Relaxed structures from a DFT study of these cases:
- an O vacancy with added F near the interface of amorphous HfO2 on amorphous InGaZnO4
- an O vacancy near the interface of amorphous HfO2 on amorphous InGaZnO4

They can include metastable forms and reference structures, such as a clean host or a free molecule. Learned potentials proposed many of the starting structures, and made any amorphous part.

A periodic cell (FGa20Hf40In20O159Zn20, charge -1), relaxed in r2SCAN:
260
Lattice="11 0 0 0 11 0 0 0 26.3517" pbc="T T T"
O 7.918 1.055 0.044
O 6.073 8.394 0.087
In 1.739 9.322 0.222
O 4.367 5.718 0.446
O 5.21 0.081 0.467
Ga 0.853 4.336 0.72
O 3.446 8.271 0.68
In 9.585 2.119 0.93
O 10.368 5.591 0.861
Zn 5.259 2.022 1.015
O 0.22 7.961 1.113
O 7.64 9.773 1.518
Zn 6.992 7.49 1.583
O 7.186 5.411 1.698
In 4.86 9.56 1.82
O 0.766 10.284 1.842
In 1.901 1.03 1.926
In 9.709 9.561 1.862
O 0.744 2.82 1.974
O 1.839 5.356 1.983
Zn 7.296 0.593 2.06
O 3.673 2.138 2.196
Ga 9.002 5.497 2.223
In 3.651 6.588 2.243
O 8.8 7.447 2.29
O 6.664 2.409 2.357
Ga 0.66 6.767 2.464
O 9.3 0.796 2.63
O 9.236 3.644 2.645
O 5.383 7.74 2.78
O 3.222 10.431 2.838
Zn 2.965 3.765 2.875
Zn 6.235 4.186 2.951
O 1.996 7.815 3.123
O 4.525 4.847 3.446
O 5.861 10.852 3.365
O 10.467 5.918 3.622
Ga 1.631 9.602 3.578
Zn 4.252 0.925 3.724
In 0.114 3.838 3.799
Zn 8.176 2.436 3.891
O 10.364 9.265 3.918
O 1.249 0.598 4.092
O 7.689 5.967 4.54
In 9.146 7.582 4.517
In 10.216 0.348 4.602
O 2.008 3.982 4.556
In 5.813 7.181 4.76
Ga 6.863 10.373 4.803
O 3.689 6.782 4.898
O 7.324 8.648 4.944
O 6.764 3.271 5.02
O 8.184 0.68 5.187
O 10.187 2.595 5.162
O 3.749 1.74 5.383
O 2.082 9.397 5.431
In 3.673 4.768 5.537
Ga 7.279 4.791 5.91
In 2.046 0.6 6.097
Zn 5.434 2.143 6.097
Ga 3.018 7.96 6.098
O 5.973 0.086 6.256
O 5.653 5.594 6.302
O 9.946 7.472 6.462
O 10.991 10.725 6.485
O 4.79 8.436 6.644
Zn 0.42 8.767 6.745
Ga 10.639 2.986 6.921
Ga 7.753 0.927 7.073
O 0.114 4.712 7.277
O 8.354 4.828 7.404
O 1.848 7.343 7.352
Ga 4.923 10.107 7.421
O 3.309 4.397 7.541
Ga 9.795 6.017 7.538
O 1.029 1.899 7.58
O 6.495 2.197 7.709
Zn 5.604 6.96 7.714
O 3.194 10.695 7.677
O 9.204 2.118 7.754
O 8.505 10.5 7.942
Zn 1.759 5.518 8.056
In 10.404 0.318 8.459
O 7.226 7.253 8.676
O 0.683 9.469 8.752
O 5.837 10.389 8.941
In 7.816 3.371 8.971
Zn 2.067 2.249 9.13
Ga 4.236 4.482 9.231
O 4.509 6.389 9.17
Ga 2.438 9.979 9.238
O 10.381 6.48 9.268
In 7.597 9.189 9.259
Zn 5.525 1.296 9.476
O 3.97 2.633 9.551
Ga 0.014 8.173 9.909
O 6.118 4.448 9.991
O 2.417 5.311 10.049
O 3.682 8.865 9.985
O 2.121 0.448 10.228
O 10.024 0.92 10.376
O 7.166 1.897 10.376
O 9.396 8.822 10.401
In 6.35 6.57 10.538
Ga 3.187 7.068 10.461
O 9.011 3.951 10.62
Ga 9.654 5.671 10.788
O 1.38 2.718 10.933
O 1.452 7.821 11.001
O 6.477 8.722 11.066
O 4.922 0.535 11.233
Ga 4.88 9.709 11.228
In 8.249 0.425 11.493
Zn 0.589 0.638 11.466
In 3.36 1.808 11.567
Ga 1.722 4.378 11.614
O 8.215 6.441 11.62
Zn 6.731 3.291 11.72
O 4.541 6.668 11.763
O 0.036 5.185 11.906
O 3.499 3.899 12.169
In 8.68 8.551 12.408
In 9.767 3.19 12.465
O 0.455 9.986 12.549
Ga 4.47 5.242 12.869
Ga 1.128 8.312 12.881
O 4.155 9.261 12.888
O 7.893 2.064 12.957
O 6.204 4.527 13.147
O 10.801 1.578 13.163
O 10.46 7.492 13.287
O 2.692 1.077 13.398
O 2.079 6.732 13.435
F 6.525 10.69 13.381
O 1.212 3.931 13.636
Zn 7.791 5.899 13.674
O 7.379 7.78 13.811
Zn 5.71 8.582 13.772
Zn 10.304 10.716 13.86
O 9.399 4.624 13.969
Hf 0.281 5.753 14.096
Zn 3.233 10.351 14.161
Hf 1.391 2.136 14.477
Hf 7.153 1.102 14.704
O 4.313 5.619 14.699
O 1.847 8.878 14.771
O 8.822 10.987 15.11
O 5.479 2.345 15.15
Hf 3.059 7.251 15.268
Hf 5.674 4.33 15.415
O 0.532 0.306 15.489
O 4.797 8.332 15.511
O 7.367 5.264 15.626
O 8.287 2.449 15.785
O 1.704 5.764 15.811
O 2.769 2.631 15.934
O 10.976 2.785 15.928
O 10.244 6.035 15.883
O 5.96 10.946 15.959
O 3.176 10.816 16.085
Hf 9.187 4.315 16.158
Hf 9.833 1.166 16.464
Hf 4.417 1.277 16.621
Hf 1.286 9.776 16.688
O 7.532 7.866 16.939
Hf 5.978 9.151 17.03
O 10.8 8.278 17.128
O 2.426 7.906 17.172
O 5.404 4.418 17.363
Hf 0.622 6.447 17.411
Hf 1.708 3.34 17.546
O 10.876 4.368 17.66
O 10.249 10.613 17.729
O 8.309 4.655 17.947
O 5.837 1.593 18.088
O 5.151 7.553 18.088
Hf 9.009 8.714 18.13
Hf 6.766 6.15 18.154
O 9.278 1.959 18.279
O 3.43 2.318 18.341
O 7.539 10.127 18.329
O 2.086 10.306 18.409
O 2.106 5.155 18.565
O 4.875 10.114 18.563
O 0.952 1.981 18.743
Hf 3.499 8.562 19.037
Hf 5.218 3.307 19.183
Hf 9.787 3.741 19.267
O 10.585 6.208 19.313
O 8.132 7.2 19.273
Hf 9.819 0.429 19.627
Hf 6.275 0.319 19.715
Hf 2.556 0.855 19.741
O 5.823 5.353 19.737
O 1.655 7.801 19.726
O 9.999 9.143 19.905
O 6.823 2.57 20.221
O 4.553 1.309 20.43
Hf 1.362 5.792 20.362
O 8.618 4.756 20.511
O 8.139 0.1 20.715
O 0.564 0.222 20.684
O 0.369 4.081 20.726
O 4.239 7.659 20.706
O 2.966 9.961 20.655
O 9.71 2.191 20.751
O 4.144 3.875 20.81
Hf 9.255 6.627 20.933
Hf 0.793 9.15 21.064
O 2.268 2.059 21.412
O 5.998 9.973 21.463
Hf 4.659 5.767 21.589
Hf 7.531 3.603 21.788
O 0.133 7.061 21.761
Hf 0.372 2.292 21.889
O 7.957 7.837 21.876
O 2.527 5.947 21.982
Hf 4.127 2.369 22.336
O 6.492 5.255 22.297
Hf 4.186 9.248 22.277
Hf 7.913 9.799 22.33
O 10.103 9.585 22.54
O 2.085 8.7 22.624
O 4.023 0.251 22.859
O 6.168 2.463 22.914
O 8.917 5.586 22.853
O 5.093 7.417 23.117
O 8.755 2.88 23.245
O 4.146 4.318 23.225
Hf 1.524 6.97 23.45
O 0.607 0.844 23.457
O 0.422 3.432 23.544
Hf 7.235 6.758 23.581
O 8.523 0.147 23.95
O 7.266 8.81 24.077
O 3.269 2.148 24.317
Hf 9.686 4.424 24.361
Hf 10.395 10.433 24.359
O 3.962 9.287 24.531
O 6.13 0.33 24.573
Hf 7.348 1.991 24.569
O 0.077 6.035 24.589
O 2.936 6.35 24.708
Hf 4.134 0.264 24.882
O 5.887 5.854 24.901
O 0.607 8.641 24.88
Hf 1.204 2.063 25.013
Hf 3.986 4.35 25.188
O 8.482 6.399 25.244
Hf 4.565 7.42 25.334
O 8.199 3.644 25.567
O 5.549 3.083 25.764
Hf 7.266 10.026 25.777
O 10.812 0.784 25.922
O 10.717 3.319 25.931
Hf 10.152 7.292 25.862
O 9.298 9.269 25.882
O 2.237 3.702 26.012
O 2.393 0.399 26.12
Zn 6.793 4.8 26.268

A periodic cell (FGa20Hf40In20O159Zn20, charge +1), relaxed in r2SCAN:
260
Lattice="11 0 0 0 11 0 0 0 26.3517" pbc="T T T"
O 7.887 1.042 0.047
O 6.072 8.404 0.074
In 1.738 9.338 0.213
O 4.383 5.722 0.44
O 5.197 0.096 0.461
Ga 0.879 4.363 0.712
O 3.448 8.289 0.673
In 9.53 2.179 0.891
O 10.385 5.613 0.868
Zn 5.262 2.03 1.005
O 0.231 7.985 1.109
O 7.63 9.782 1.525
Zn 7.011 7.528 1.565
O 7.199 5.446 1.69
In 4.857 9.588 1.821
In 9.714 9.606 1.839
O 0.771 10.315 1.837
In 1.902 1.066 1.913
O 0.785 2.872 1.983
O 1.86 5.401 1.966
Zn 7.29 0.603 2.073
O 3.687 2.17 2.195
Ga 9.014 5.523 2.225
In 3.651 6.635 2.203
O 8.815 7.475 2.283
O 6.656 2.431 2.367
Ga 0.67 6.796 2.464
O 9.287 0.842 2.614
O 9.242 3.671 2.636
Zn 2.961 3.803 2.843
O 5.394 7.766 2.752
O 3.219 10.469 2.829
Zn 6.219 4.221 2.893
O 1.999 7.844 3.145
O 4.534 4.908 3.442
O 5.858 10.873 3.396
O 10.48 5.946 3.625
Ga 1.63 9.639 3.561
Zn 4.246 0.958 3.718
In 0.124 3.863 3.786
Zn 8.166 2.479 3.869
O 10.371 9.313 3.906
O 1.238 0.655 4.087
O 2.024 4.021 4.542
O 7.719 5.988 4.524
In 9.156 7.629 4.481
In 10.209 0.39 4.577
In 5.855 7.185 4.701
Ga 6.848 10.391 4.836
O 3.742 6.886 4.927
O 7.323 8.668 4.981
O 6.786 3.301 5.054
O 8.182 0.697 5.197
O 10.177 2.636 5.156
O 3.766 1.738 5.405
O 2.108 9.489 5.423
In 3.681 4.856 5.475
Ga 7.3 4.838 5.913
In 2.038 0.647 6.081
Zn 5.451 2.194 6.074
Ga 3.057 8.073 6.103
O 6.01 0.117 6.329
O 5.689 5.67 6.313
O 9.951 7.555 6.432
O 10.977 10.758 6.488
O 4.774 8.566 6.742
Zn 0.433 8.835 6.718
Ga 10.616 3.042 6.901
Ga 7.753 0.983 7.058
O 0.145 4.76 7.23
O 1.854 7.481 7.348
O 8.385 4.915 7.409
O 3.284 4.524 7.466
Ga 9.849 6.074 7.453
Ga 4.894 10.233 7.503
O 0.972 1.926 7.596
O 9.205 2.144 7.749
O 6.497 2.249 7.722
Zn 5.606 7.06 7.678
O 3.16 10.815 7.744
Zn 1.753 5.656 7.984
O 8.497 10.579 8.002
In 10.418 0.389 8.45
O 7.156 7.362 8.792
O 0.7 9.576 8.833
In 7.849 3.42 8.978
Zn 1.986 2.343 9.115
Ga 4.211 4.566 9.093
O 5.741 10.553 9.081
O 4.548 6.524 9.181
O 10.48 6.598 9.174
In 7.617 9.261 9.253
Ga 2.458 10.082 9.305
Zn 5.494 1.558 9.416
O 3.845 2.735 9.513
O 6.056 4.427 9.674
O 2.482 5.475 9.948
Ga 0.06 8.247 9.949
O 3.765 9.075 10.142
O 2.055 0.543 10.317
O 9.426 3.837 10.302
O 7.229 1.978 10.393
O 10.004 0.777 10.468
In 6.381 6.326 10.458
Ga 3.307 7.228 10.463
O 9.412 8.81 10.514
Ga 9.813 5.587 10.57
O 1.252 2.924 10.896
O 1.537 7.877 11.015
O 6.916 9.642 11.215
Ga 5.075 10.119 11.171
In 8.193 0.394 11.391
O 4.999 0.995 11.378
O 8.275 6.18 11.381
Ga 1.823 4.606 11.459
Zn 0.559 0.329 11.566
In 3.185 1.931 11.587
O 0.144 5.308 11.823
O 4.704 6.738 11.794
Zn 6.327 2.637 12.01
In 10.328 3.151 12.12
O 3.466 4 12.093
In 8.792 8.068 12.393
O 0.378 9.803 12.652
Ga 4.532 5.232 12.848
Ga 1.169 8.189 12.933
O 4.553 9.559 12.867
O 6.135 4.259 13.04
F 8.659 10.054 13.049
O 7.438 1.406 13.066
O 10.731 1.421 13.152
O 2.617 0.975 13.344
O 2.135 6.576 13.397
O 10.509 7.355 13.369
Zn 7.802 5.443 13.483
O 7.239 7.325 13.49
O 1.156 3.757 13.559
Zn 5.657 8.255 13.654
O 9.495 4.405 13.787
Hf 0.307 5.582 14.089
Zn 3.341 10.293 14.147
Zn 10.333 10.603 14.053
Hf 1.357 2.009 14.504
O 4.342 5.512 14.67
O 1.958 8.764 14.692
Hf 7.207 0.982 14.96
O 5.479 2.232 15.257
Hf 3.07 7.109 15.287
O 7.397 5.033 15.448
O 4.819 8.154 15.426
O 8.825 10.862 15.424
O 0.548 0.221 15.546
Hf 5.652 4.211 15.459
O 1.696 5.619 15.804
O 10.235 5.927 15.818
O 5.867 10.749 15.828
O 8.316 2.359 15.867
O 2.76 2.515 15.916
O 10.992 2.726 15.937
Hf 9.185 4.233 16.135
O 3.155 10.692 16.053
Hf 9.89 1.11 16.604
Hf 4.371 1.155 16.663
Hf 1.335 9.666 16.698
O 7.538 7.766 16.918
Hf 5.969 9.029 17.005
O 2.417 7.816 17.147
O 10.785 8.208 17.087
O 5.431 4.397 17.384
Hf 0.582 6.361 17.396
Hf 1.699 3.287 17.528
O 10.856 4.306 17.658
O 10.261 10.546 17.844
O 8.303 4.64 17.898
O 5.852 1.52 18.044
O 5.135 7.489 18.081
Hf 9.006 8.678 18.13
Hf 6.771 6.103 18.228
O 3.428 2.261 18.323
O 7.475 10.03 18.288
O 9.261 1.916 18.357
O 2.088 10.249 18.394
O 2.088 5.111 18.542
O 4.838 10.08 18.483
O 0.941 1.907 18.693
Hf 3.503 8.511 19.056
Hf 5.216 3.24 19.192
Hf 9.779 3.726 19.294
O 10.582 6.167 19.294
O 8.12 7.183 19.287
Hf 6.265 0.248 19.693
Hf 9.829 0.396 19.701
O 1.659 7.765 19.714
Hf 2.551 0.806 19.75
O 5.821 5.3 19.773
O 9.984 9.042 19.934
O 6.829 2.531 20.2
O 4.558 1.273 20.397
Hf 1.371 5.763 20.351
O 8.6 4.755 20.501
O 2.986 9.922 20.637
O 8.12 0.048 20.69
O 0.588 0.173 20.696
O 0.374 4.049 20.699
O 4.244 7.616 20.706
O 9.707 2.173 20.808
O 4.142 3.832 20.805
Hf 9.264 6.633 20.945
Hf 0.788 9.099 21.07
O 2.271 2.034 21.388
O 5.986 9.939 21.439
Hf 4.659 5.726 21.611
Hf 7.524 3.575 21.781
O 0.149 7.034 21.753
Hf 0.391 2.288 21.911
O 7.944 7.824 21.873
O 2.524 5.91 21.977
Hf 4.128 2.341 22.336
O 6.503 5.227 22.312
Hf 4.187 9.223 22.283
Hf 7.903 9.78 22.343
O 10.089 9.584 22.535
O 2.091 8.67 22.616
O 4.019 0.23 22.845
O 8.943 5.599 22.845
O 6.16 2.433 22.892
O 5.098 7.401 23.117
O 4.154 4.298 23.22
O 8.712 2.912 23.285
O 0.613 0.844 23.462
O 0.419 3.44 23.54
Hf 1.535 6.942 23.454
Hf 7.247 6.742 23.576
O 8.513 0.142 23.95
O 7.273 8.792 24.081
O 3.27 2.134 24.303
Hf 9.686 4.434 24.381
Hf 10.387 10.441 24.359
O 3.954 9.275 24.523
O 6.12 0.316 24.561
Hf 7.313 1.997 24.59
O 0.087 6.036 24.6
O 2.954 6.332 24.702
Hf 4.125 0.253 24.873
O 5.899 5.842 24.897
O 0.603 8.647 24.873
Hf 1.208 2.067 25.022
Hf 4.006 4.35 25.186
O 8.497 6.357 25.246
Hf 4.578 7.418 25.328
O 5.579 3.071 25.738
O 8.246 3.603 25.651
Hf 7.263 10.029 25.775
O 10.787 0.807 25.916
O 10.75 3.344 25.931
Hf 10.159 7.3 25.866
O 9.295 9.273 25.889
O 2.266 3.698 26.016
O 2.383 0.411 26.113
Zn 6.844 4.826 26.255

A periodic cell (FGa20Hf40In20O159Zn20, charge -1), relaxed in r2SCAN:
260
Lattice="11 0 0 0 11 0 0 0 26.3517" pbc="T T T"
O 7.935 1.077 0.039
O 6.08 8.413 0.086
In 1.74 9.344 0.225
O 4.358 5.741 0.449
O 5.223 0.091 0.464
Ga 0.844 4.347 0.721
O 3.446 8.291 0.682
In 9.607 2.113 0.949
O 10.366 5.604 0.85
Zn 5.264 2.032 1.018
O 0.218 7.975 1.113
O 7.654 9.788 1.513
Zn 6.994 7.497 1.579
O 7.19 5.42 1.691
In 4.864 9.57 1.819
O 0.765 10.297 1.847
In 1.905 1.039 1.934
In 9.713 9.562 1.874
O 0.738 2.825 1.971
O 1.837 5.367 1.979
Zn 7.304 0.603 2.062
O 3.678 2.142 2.197
Ga 9.005 5.502 2.217
In 3.652 6.597 2.259
O 8.798 7.452 2.294
O 6.674 2.412 2.358
Ga 0.66 6.778 2.464
O 9.304 0.802 2.648
O 9.239 3.65 2.645
O 5.388 7.747 2.779
O 3.226 10.442 2.835
Zn 2.963 3.776 2.853
Zn 6.251 4.187 2.945
O 1.994 7.827 3.121
O 4.537 4.83 3.432
O 5.865 10.857 3.357
O 10.47 5.921 3.618
Ga 1.639 9.614 3.583
Zn 4.255 0.932 3.73
In 0.108 3.836 3.811
Zn 8.195 2.428 3.907
O 10.367 9.259 3.925
O 1.253 0.601 4.103
O 2.01 3.973 4.537
O 7.689 5.942 4.542
In 9.145 7.57 4.521
In 10.224 0.335 4.623
In 5.816 7.156 4.755
Ga 6.867 10.356 4.787
O 3.687 6.75 4.86
O 7.323 8.63 4.936
O 6.774 3.236 5.039
O 8.191 0.647 5.199
O 10.165 2.59 5.166
O 3.752 1.744 5.393
O 2.114 9.401 5.424
In 3.68 4.734 5.523
Ga 7.283 4.766 5.918
In 2.058 0.59 6.116
Zn 5.454 2.106 6.097
Ga 3.011 7.928 6.058
O 5.962 0.056 6.234
O 5.647 5.561 6.288
O 9.928 7.455 6.469
O 0.018 10.701 6.495
O 4.787 8.382 6.619
Zn 0.418 8.739 6.758
Ga 10.598 2.972 6.937
Ga 7.766 0.869 7.088
O 0.1 4.697 7.266
O 1.839 7.31 7.304
O 8.361 4.765 7.403
Ga 4.932 10.051 7.396
O 3.304 4.392 7.527
Ga 9.77 5.992 7.539
O 1.005 1.891 7.585
O 6.489 2.121 7.74
Zn 5.587 6.916 7.711
O 3.22 10.677 7.693
O 9.19 2.07 7.773
O 8.553 10.442 7.926
Zn 1.747 5.497 8.035
In 10.428 0.296 8.479
O 7.253 7.152 8.63
O 0.693 9.427 8.749
O 5.91 10.28 8.879
In 7.787 3.319 9.026
Zn 2.022 2.248 9.151
Ga 4.237 4.441 9.212
O 4.512 6.351 9.183
In 7.638 9.09 9.192
O 10.404 6.478 9.252
Ga 2.451 9.969 9.251
Zn 5.506 1.242 9.396
O 3.925 2.615 9.546
Ga 0.024 8.159 9.925
O 6.099 4.392 9.96
O 2.401 5.295 10.05
O 3.658 8.792 9.968
O 1.991 0.429 10.192
O 9.965 0.858 10.399
O 7.093 1.839 10.433
O 9.388 8.786 10.405
O 9.156 3.889 10.499
In 6.362 6.475 10.506
Ga 3.176 7.019 10.478
Ga 9.69 5.622 10.744
O 4.692 0.37 10.921
O 1.341 2.702 10.953
O 1.444 7.81 11.039
O 6.512 8.619 11.014
Ga 4.925 9.603 11.145
In 8.23 0.376 11.52
Zn 0.548 0.565 11.489
In 3.352 1.748 11.568
Ga 1.738 4.352 11.615
O 8.229 6.348 11.588
O 4.552 6.633 11.791
Zn 6.621 3.043 11.891
O 0.053 5.163 11.906
O 3.504 3.846 12.155
In 9.864 3.165 12.386
In 8.659 8.47 12.38
O 0.278 9.907 12.539
O 8.094 2.072 12.95
Ga 4.484 5.173 12.865
Ga 1.064 8.285 12.908
O 4.344 9.325 12.893
F 5.714 1.285 13.123
O 10.837 1.53 13.15
O 6.194 4.438 13.184
O 10.415 7.431 13.295
O 2.652 1.013 13.38
O 2.05 6.704 13.439
O 1.226 3.89 13.647
Zn 7.824 5.787 13.618
Zn 5.668 8.314 13.748
O 7.38 7.676 13.787
Zn 10.235 10.727 13.881
O 9.43 4.574 13.959
Hf 0.273 5.706 14.096
Zn 3.328 10.339 14.153
Hf 1.371 2.086 14.483
Hf 7.069 1.258 14.652
O 4.291 5.617 14.678
O 1.855 8.873 14.716
O 8.706 0.04 15.046
Hf 3.022 7.221 15.26
O 5.453 2.435 15.396
O 0.46 0.281 15.495
Hf 5.663 4.396 15.487
O 4.78 8.266 15.5
O 7.383 5.278 15.6
O 8.2 2.493 15.79
O 1.696 5.734 15.83
O 5.926 10.932 15.799
O 10.912 2.767 15.905
O 10.239 6.041 15.878
O 2.721 2.551 15.974
O 3.149 10.773 16.063
Hf 9.178 4.328 16.154
Hf 9.744 1.172 16.436
Hf 4.397 1.228 16.688
Hf 1.296 9.779 16.66
O 7.519 7.891 16.933
Hf 5.962 9.181 16.984
O 10.782 8.299 17.123
O 2.408 7.917 17.157
O 5.406 4.551 17.429
Hf 0.601 6.46 17.411
Hf 1.697 3.344 17.556
O 10.874 4.373 17.648
O 10.145 10.637 17.719
O 8.304 4.708 17.947
O 5.86 1.635 18.093
O 5.158 7.638 18.12
Hf 8.992 8.761 18.12
Hf 6.764 6.208 18.196
O 9.271 2.006 18.261
O 7.457 10.135 18.302
O 3.436 2.351 18.365
O 4.796 10.234 18.438
O 2.029 10.341 18.402
O 2.102 5.167 18.568
O 0.942 1.997 18.765
Hf 3.486 8.61 19.03
Hf 5.225 3.351 19.194
Hf 9.779 3.782 19.264
O 10.585 6.216 19.31
O 8.146 7.255 19.287
Hf 9.845 0.478 19.617
Hf 6.281 0.36 19.7
O 1.656 7.827 19.717
Hf 2.557 0.882 19.753
O 5.829 5.414 19.785
O 10.008 9.188 19.89
O 6.827 2.612 20.228
O 4.562 1.336 20.435
Hf 1.37 5.816 20.358
O 8.606 4.795 20.507
O 2.982 9.995 20.635
O 8.151 0.124 20.68
O 0.572 0.255 20.701
O 9.712 2.231 20.741
O 0.365 4.117 20.736
O 4.231 7.702 20.703
O 4.152 3.905 20.817
Hf 9.262 6.652 20.939
Hf 0.784 9.178 21.054
O 2.272 2.091 21.417
O 6.003 9.997 21.436
Hf 4.662 5.807 21.601
Hf 7.539 3.641 21.8
O 0.137 7.094 21.755
Hf 0.372 2.326 21.891
O 7.963 7.861 21.88
O 2.531 5.978 21.98
Hf 4.135 2.396 22.341
O 6.491 5.279 22.323
Hf 4.191 9.272 22.272
Hf 7.916 9.826 22.314
O 10.104 9.605 22.53
O 2.089 8.734 22.61
O 4.032 0.274 22.857
O 6.178 2.491 22.918
O 8.918 5.602 22.85
O 5.094 7.444 23.111
O 8.78 2.894 23.233
O 4.144 4.341 23.231
Hf 1.527 7.005 23.447
O 0.606 0.869 23.456
O 0.435 3.457 23.549
Hf 7.236 6.786 23.588
O 8.529 0.174 23.934
O 7.26 8.847 24.065
O 3.272 2.166 24.319
Hf 9.694 4.444 24.358
Hf 10.396 10.453 24.353
O 3.966 9.309 24.529
O 6.136 0.358 24.573
Hf 7.368 2.007 24.561
O 0.079 6.061 24.577
O 2.934 6.378 24.705
Hf 4.141 0.284 24.883
O 5.885 5.887 24.908
O 0.616 8.664 24.875
Hf 1.209 2.077 25.015
Hf 3.98 4.371 25.194
O 8.484 6.435 25.24
Hf 4.561 7.443 25.342
O 8.184 3.68 25.534
O 5.54 3.11 25.777
Hf 7.268 10.046 25.775
O 10.823 0.788 25.922
O 10.707 3.324 25.931
Hf 10.157 7.315 25.855
O 9.3 9.287 25.868
O 2.23 3.721 26.012
O 2.402 0.416 26.123
Zn 6.779 4.81 26.267
